Relaxed structures: I4/mcm Ta2Ni(110) on Pnma SrCaSn(001)

2 cells of Ta2Ni(110) on 1 of SrCaSn(001), with [1-1-1] along [010]; the film is strained by +3.9% and −1.2% in the plane and −0.9% along its normal. The learned potential PET-MAD placed the film on the substrate, for up to three pairs of terminations. DFT then relaxed up to 6 Å on each side of the interface, with the rest of the substrate held and the rest of the film rigid, and the same atoms of each slab alone.

The interface (10 Ca, 12 Ni, 10 Sn, 10 Sr and 24 Ta atoms), relaxed in r2SCAN+rVV10:
66
Lattice="5.1412 0 0 0 8.4172 0 0 0 50.4" pbc="T T F"
Sr 3.856 3.979 7.494
Sn 1.286 2.07 8.224
Ca 1.28 7.352 8.325
Ca 3.856 1.185 9.79
Sn 3.852 6.388 10.059
Sr 1.285 4.063 10.877
Sr 1.287 8.272 12.13
Sn 3.856 2.221 12.857
Ca 3.856 5.463 13.23
Ca 1.285 2.954 14.59
Sn 1.285 6.196 14.963
Sr 3.856 0.182 15.662
Sr 3.856 4.39 16.962
Sn 1.285 1.988 17.661
Ca 1.285 7.162 18.034
Ca 3.856 1.255 19.394
Sn 3.856 6.43 19.767
Sr 1.285 4.027 20.465
Sr 1.285 8.235 21.765
Sn 3.856 2.221 22.464
Ca 3.856 5.463 22.837
Ca 1.285 2.954 24.197
Sn 1.285 6.196 24.57
Sr 3.856 0.162 25.294
Sr 3.858 4.238 26.471
Sn 1.289 1.899 27.222
Ca 1.286 7.259 27.607
Sn 3.854 6.295 29.147
Ca 3.855 1.001 29.409
Sr 1.276 4.165 29.649
Ta 1.159 7.193 31.728
Ta 1.315 1.642 31.84
Ta 3.75 3.003 31.948
Ta 3.921 5.859 31.882
Ta 3.811 0.21 32.915
Ta 1.241 4.445 33.003
Ni 1.247 0.204 33.863
Ni 5.098 2.301 33.948
Ni 2.511 6.531 33.911
Ni 3.812 4.42 33.966
Ta 5.097 6.545 34.646
Ta 2.509 2.291 34.675
Ta 5.056 0.848 36.064
Ta 0.002 3.769 36.081
Ta 2.473 5.072 36.069
Ta 2.565 7.981 36.052
Ta 2.525 2.312 37.439
Ta 5.096 6.52 37.439
Ni 1.236 0.21 38.226
Ni 5.092 2.313 38.206
Ni 3.807 4.418 38.226
Ni 2.521 6.522 38.206
Ta 3.811 0.209 38.967
Ta 1.24 4.418 38.967
Ta 1.283 1.661 40.342
Ta 3.754 2.967 40.34
Ta 3.854 5.87 40.342
Ta 1.184 7.175 40.34
Ta 3.807 0.21 41.673
Ta 1.236 4.418 41.673
Ni 1.237 0.21 42.508
Ni 5.092 2.315 42.541
Ni 3.808 4.419 42.508
Ni 2.521 6.524 42.541
Ta 2.522 2.315 42.956
Ta 5.093 6.524 42.956

The slab of Pnma SrCaSn(001) alone (10 Ca, 10 Sn and 10 Sr atoms), relaxed in r2SCAN+rVV10:
30
Lattice="5.1412 0 0 0 8.4172 0 0 0 35.84" pbc="T T F"
Sr 3.856 3.979 6.697
Sn 1.286 2.07 7.427
Ca 1.28 7.352 7.527
Ca 3.856 1.185 8.993
Sn 3.852 6.388 9.262
Sr 1.285 4.063 10.08
Sr 1.287 8.272 11.333
Sn 3.856 2.221 12.06
Ca 3.856 5.463 12.433
Ca 1.285 2.954 13.793
Sn 1.285 6.196 14.166
Sr 3.856 0.182 14.864
Sr 3.856 4.39 16.165
Sn 1.285 1.988 16.863
Ca 1.285 7.162 17.236
Ca 3.856 1.255 18.596
Sn 3.856 6.43 18.969
Sr 1.285 4.027 19.668
Sr 1.285 8.235 20.968
Sn 3.856 2.221 21.667
Ca 3.856 5.463 22.04
Ca 1.285 2.954 23.4
Sn 1.285 6.196 23.773
Sr 3.856 0.142 24.473
Sr 3.854 4.366 25.751
Sn 1.284 2.038 26.575
Ca 1.284 7.232 26.831
Ca 3.854 1.074 28.259
Sn 3.854 6.354 28.414
Sr 1.283 4.451 29.121

The strained slab of I4/mcm Ta2Ni(110) alone (12 Ni and 24 Ta atoms), relaxed in r2SCAN+rVV10:
36
Lattice="5.1412 0 0 0 8.4172 0 0 0 25.6" pbc="T T F"
Ta 1.326 1.633 7.232
Ta 3.736 2.91 7.233
Ta 3.899 5.841 7.232
Ta 1.168 7.118 7.232
Ta 3.818 0.167 8.251
Ta 1.248 4.376 8.252
Ni 1.247 0.167 9.238
Ni 3.818 4.376 9.239
Ni 5.103 2.272 9.29
Ni 2.533 6.48 9.29
Ta 2.533 2.271 10.002
Ta 5.104 6.48 10.002
Ta 5.06 0.812 11.407
Ta 0.005 3.731 11.408
Ta 2.49 5.021 11.407
Ta 2.575 7.939 11.408
Ta 2.535 2.27 12.786
Ta 5.106 6.478 12.786
Ni 1.246 0.168 13.572
Ni 5.102 2.272 13.553
Ni 3.817 4.376 13.572
Ni 2.531 6.48 13.553
Ta 3.821 0.167 14.314
Ta 1.25 4.376 14.314
Ta 1.294 1.62 15.688
Ta 3.764 2.925 15.686
Ta 3.864 5.828 15.688
Ta 1.194 7.134 15.686
Ta 3.817 0.168 17.02
Ta 1.246 4.377 17.02
Ni 1.247 0.169 17.855
Ni 5.102 2.273 17.887
Ni 3.818 4.377 17.855
Ni 2.531 6.482 17.887
Ta 2.532 2.273 18.303
Ta 5.103 6.482 18.303

The interface (10 Ca, 12 Ni, 10 Sn, 10 Sr and 24 Ta atoms), relaxed in r2SCAN+rVV10:
66
Lattice="5.1412 0 0 0 8.4172 0 0 0 50.4" pbc="T T F"
Sr 3.856 3.979 7.661
Sn 1.286 2.07 8.391
Ca 1.28 7.352 8.492
Ca 3.856 1.185 9.957
Sn 3.852 6.388 10.226
Sr 1.285 4.063 11.044
Sr 1.287 8.272 12.297
Sn 3.856 2.221 13.024
Ca 3.856 5.463 13.397
Ca 1.285 2.954 14.757
Sn 1.285 6.196 15.13
Sr 3.856 0.182 15.829
Sr 3.856 4.39 17.129
Sn 1.285 1.988 17.828
Ca 1.285 7.162 18.201
Ca 3.856 1.255 19.561
Sn 3.856 6.43 19.934
Sr 1.285 4.027 20.632
Sr 1.285 8.235 21.933
Sn 3.856 2.221 22.631
Ca 3.856 5.463 23.004
Ca 1.285 2.954 24.364
Sn 1.285 6.196 24.737
Sr 3.858 0.197 25.403
Sr 3.844 4.281 26.668
Sn 1.293 1.848 27.278
Ca 1.291 7.261 27.844
Ca 3.916 1.149 29.522
Sr 1.236 4.123 29.597
Sn 3.802 6.303 29.858
Ta 1.225 7.732 31.529
Ta 3.718 3.611 31.803
Ni 2.429 1.482 32.123
Ni 3.771 7.802 32.063
Ni 5.043 5.684 32.18
Ni 1.154 3.546 32.264
Ta 5.033 1.411 33.01
Ta 2.424 5.723 33.058
Ta 2.426 0.009 34.313
Ta 5.084 7.145 34.333
Ta 2.512 2.909 34.419
Ta 4.978 4.229 34.411
Ta 5.04 1.46 35.761
Ta 2.467 5.694 35.772
Ni 2.465 1.472 36.533
Ni 5.035 5.68 36.533
Ni 1.179 3.576 36.552
Ni 3.75 7.785 36.552
Ta 3.754 3.575 37.32
Ta 1.183 7.783 37.32
Ta 3.809 0.823 38.661
Ta 1.121 2.12 38.661
Ta 1.239 5.032 38.661
Ta 3.691 6.328 38.661
Ta 3.75 3.577 40.091
Ta 1.18 7.785 40.091
Ni 2.464 1.472 40.798
Ni 1.179 3.576 40.786
Ni 5.035 5.68 40.798
Ni 3.749 7.785 40.786
Ta 5.038 1.474 41.816
Ta 2.468 5.682 41.816
Ta 2.561 2.947 42.804
Ta 4.935 4.207 42.804
Ta 5.131 7.156 42.804
Ta 2.365 8.416 42.804

The strained slab of I4/mcm Ta2Ni(110) alone (12 Ni and 24 Ta atoms), relaxed in r2SCAN+rVV10:
36
Lattice="5.1412 0 0 0 8.4172 0 0 0 25.6" pbc="T T F"
Ta 3.744 3.548 7.251
Ta 1.174 7.757 7.251
Ni 2.459 1.444 7.699
Ni 1.173 3.548 7.654
Ni 5.029 5.653 7.699
Ni 3.744 7.757 7.653
Ta 5.029 1.444 8.546
Ta 2.459 5.652 8.546
Ta 2.503 2.899 9.872
Ta 4.985 4.197 9.871
Ta 5.073 7.107 9.871
Ta 2.414 8.406 9.871
Ta 5.03 1.443 11.277
Ta 2.459 5.651 11.277
Ni 2.459 1.444 12.032
Ni 5.029 5.652 12.032
Ni 1.173 3.548 12.051
Ni 3.744 7.757 12.051
Ta 3.748 3.547 12.819
Ta 1.177 7.756 12.819
Ta 3.803 0.795 14.16
Ta 1.115 2.092 14.159
Ta 1.232 5.004 14.16
Ta 3.685 6.301 14.159
Ta 3.744 3.549 15.59
Ta 1.174 7.758 15.59
Ni 2.458 1.444 16.297
Ni 1.173 3.548 16.285
Ni 5.029 5.652 16.297
Ni 3.743 7.757 16.285
Ta 5.032 1.446 17.315
Ta 2.462 5.655 17.315
Ta 2.555 2.919 18.303
Ta 4.929 4.179 18.303
Ta 5.125 7.128 18.303
Ta 2.359 8.388 18.303

The interface (10 Ca, 12 Ni, 10 Sn, 10 Sr and 24 Ta atoms), relaxed in r2SCAN+rVV10:
66
Lattice="5.1412 0 0 0 8.4172 0 0 0 50.4" pbc="T T F"
Sr 3.856 3.979 7.461
Sn 1.286 2.07 8.191
Ca 1.28 7.352 8.292
Ca 3.856 1.185 9.757
Sn 3.852 6.388 10.026
Sr 1.285 4.063 10.844
Sr 1.287 8.272 12.097
Sn 3.856 2.221 12.824
Ca 3.856 5.463 13.197
Ca 1.285 2.954 14.557
Sn 1.285 6.196 14.93
Sr 3.856 0.182 15.629
Sr 3.856 4.39 16.929
Sn 1.285 1.988 17.628
Ca 1.285 7.162 18.001
Ca 3.856 1.255 19.361
Sn 3.856 6.43 19.734
Sr 1.285 4.027 20.432
Sr 1.285 8.235 21.733
Sn 3.856 2.221 22.431
Ca 3.856 5.463 22.804
Ca 1.285 2.954 24.164
Sn 1.285 6.196 24.537
Sr 3.858 0.178 25.244
Sr 3.848 4.312 26.435
Sn 1.237 1.953 27.161
Ca 1.298 7.338 27.641
Sn 3.907 6.372 29.122
Ca 3.713 1.14 29.283
Sr 1.27 4.245 29.575
Ni 1.121 0.613 31.064
Ni 3.707 4.684 31.132
Ni 2.361 6.904 31.089
Ni 4.952 2.602 31.3
Ta 5.01 6.9 31.875
Ta 2.433 2.542 32.075
Ta 2.302 5.384 33.221
Ta 4.917 1.136 33.304
Ta 4.96 4.105 33.287
Ta 2.427 8.244 33.251
Ta 4.951 6.831 34.623
Ta 2.374 2.627 34.695
Ni 1.098 0.509 35.433
Ni 4.944 2.621 35.415
Ni 3.653 4.741 35.418
Ni 2.377 6.828 35.395
Ta 3.661 0.517 36.195
Ta 1.091 4.726 36.195
Ta 1.136 1.968 37.578
Ta 3.611 3.275 37.577
Ta 3.706 6.177 37.578
Ta 1.04 7.484 37.577
Ta 3.662 0.517 38.922
Ta 1.092 4.726 38.922
Ni 1.089 0.516 39.729
Ni 4.944 2.621 39.743
Ni 3.659 4.724 39.729
Ni 2.374 6.829 39.743
Ta 2.373 2.621 40.463
Ta 4.943 6.829 40.463
Ta 4.912 1.18 41.865
Ta 4.976 4.059 41.866
Ta 2.342 5.388 41.865
Ta 2.405 8.268 41.866
Ta 2.372 2.621 42.987
Ta 4.943 6.83 42.987

The strained slab of I4/mcm Ta2Ni(110) alone (12 Ni and 24 Ta atoms), relaxed in r2SCAN+rVV10:
36
Lattice="5.1412 0 0 0 8.4172 0 0 0 25.6" pbc="T T F"
Ni 1.079 0.533 6.888
Ni 4.936 2.637 6.935
Ni 3.65 4.742 6.888
Ni 2.366 6.846 6.935
Ta 2.367 2.635 7.667
Ta 4.938 6.844 7.667
Ta 4.888 1.175 8.967
Ta 4.985 4.095 8.967
Ta 2.318 5.383 8.967
Ta 2.414 8.304 8.967
Ta 2.368 2.634 10.335
Ta 4.938 6.843 10.335
Ni 1.082 0.53 11.114
Ni 4.938 2.635 11.088
Ni 3.653 4.739 11.114
Ni 2.368 6.843 11.088
Ta 3.653 0.529 11.883
Ta 1.083 4.738 11.883
Ta 1.128 1.98 13.266
Ta 3.603 3.287 13.266
Ta 3.698 6.189 13.266
Ta 1.032 7.496 13.266
Ta 3.654 0.529 14.61
Ta 1.084 4.738 14.61
Ni 1.081 0.528 15.417
Ni 4.936 2.633 15.432
Ni 3.651 4.736 15.417
Ni 2.366 6.841 15.432
Ta 2.365 2.633 16.152
Ta 4.935 6.841 16.152
Ta 4.905 1.192 17.553
Ta 4.968 4.071 17.555
Ta 2.334 5.401 17.553
Ta 2.397 8.28 17.555
Ta 2.364 2.633 18.675
Ta 4.935 6.842 18.675
